Relaxed point defects in LiNbO2 (Cm)

Each is one defect in a periodic cell, named by the atoms that it adds and removes. Nearby atoms may have rearranged, and its site needn't be the most stable one. Unless it was free, the lattice is the bulk crystal's, which may come from another functional.

One Nb vacancy (Li24Nb23O48, net moment 1 μB), relaxed in r2SCAN:
95
Lattice="-1.7116 -8.8792 5.1771 3.4232 0 -10.3541 6.8593 0 10.3578" pbc="T T T"
O 3.432 -2.892 -6.443
Nb 1.864 -5.783 -5.18
Nb 4.101 -4.474 -5.198
Nb 1.84 -3.128 -5.159
Nb 4.381 -1.266 -5.181
O 5.155 -2.901 -4.008
O 2.577 -1.454 -3.973
O 2.371 -7.358 -3.924
O 2.59 -4.449 -3.669
Li 3.453 -5.959 -2.699
Li 5.947 -4.356 -2.687
Li 0.862 -7.399 -2.574
Li 3.403 -2.987 -2.575
Li 6.011 -1.447 -2.602
O 1.661 -8.855 -1.277
O 4.276 -7.337 -1.334
O 1.684 -5.935 -1.297
O 4.258 -4.408 -1.289
O 1.739 -2.903 -1.276
O 6.853 -2.912 -1.322
O 6.805 -0.003 -1.289
O 4.284 -1.502 -1.249
O 1.671 -0.095 -1.239
Nb 2.6 -1.226 -0.067
Nb 4.926 -8.832 -0.023
Nb 2.664 -7.536 -0.009
Nb 0.081 -5.731 0.012
Nb 5.237 -5.72 -0.007
Nb 2.345 -4.447 -0.013
Nb 7.5 -4.404 0
Nb 0.091 -3.116 0.006
Nb 5.243 -3.11 -0.016
Nb 7.82 -1.298 -0.002
O 3.387 -2.892 1.086
O 5.945 -1.369 1.097
O 0.852 -7.399 1.203
O 5.991 -7.383 1.205
O 3.437 -5.881 1.196
O 8.564 -2.948 1.221
O 0.871 -1.439 1.194
O 3.443 -0.023 1.345
O 3.426 -8.842 1.498
O 0.855 -4.419 1.504
O 5.983 -4.409 1.509
Li 1.639 -8.79 2.496
Li 4.225 -4.463 2.491
Li 4.286 -7.373 2.6
Li 6.879 -5.902 2.612
Li 6.882 -2.997 2.643
Li 1.654 -2.914 2.608
Li 4.242 -1.421 2.613
Li 9.391 -1.431 2.634
Li -0.812 -7.417 2.731
Li 1.599 -5.919 2.697
O -0.062 -5.853 3.828
O 2.547 -4.415 3.833
O 7.701 -7.353 3.884
O 7.653 -4.419 3.933
O 5.133 -2.892 3.855
O 2.582 -1.491 3.877
O 7.718 -1.515 3.9
O 2.683 -7.372 3.956
O 5.123 -5.929 3.986
Nb 3.183 -8.79 5.105
Nb 3.502 -3.103 5.143
Nb 8.355 -8.824 5.22
Nb 6.08 -7.559 5.178
Nb 3.375 -5.713 5.233
Nb 5.8 -4.373 5.167
Nb 6.083 -1.293 5.17
O 4.232 -7.372 6.348
O 6.796 -5.866 6.32
O 4.268 -1.454 6.344
O 6.853 -2.973 6.366
O 1.786 -5.753 6.454
O 6.813 -8.852 6.693
O 4.3 -4.44 6.66
Li 0.001 -8.659 7.513
Li 5.064 -8.819 7.649
Li 2.466 -7.32 7.686
Li 7.691 -4.51 7.657
Li 5.114 -5.888 7.815
Li 5.123 -2.961 7.821
Li 7.652 -1.467 7.807
O 3.404 -8.854 9.045
O 5.994 -7.347 9.07
O 3.45 -5.937 9.082
O 5.973 -4.418 9.063
O 6.019 -1.503 9.07
Nb 6.639 -8.868 10.353
Nb 4.379 -7.562 10.361
O 5.118 -5.894 11.544
O 5.135 -8.868 11.862
Li 3.42 -8.85 12.852
Li 5.994 -4.467 12.869
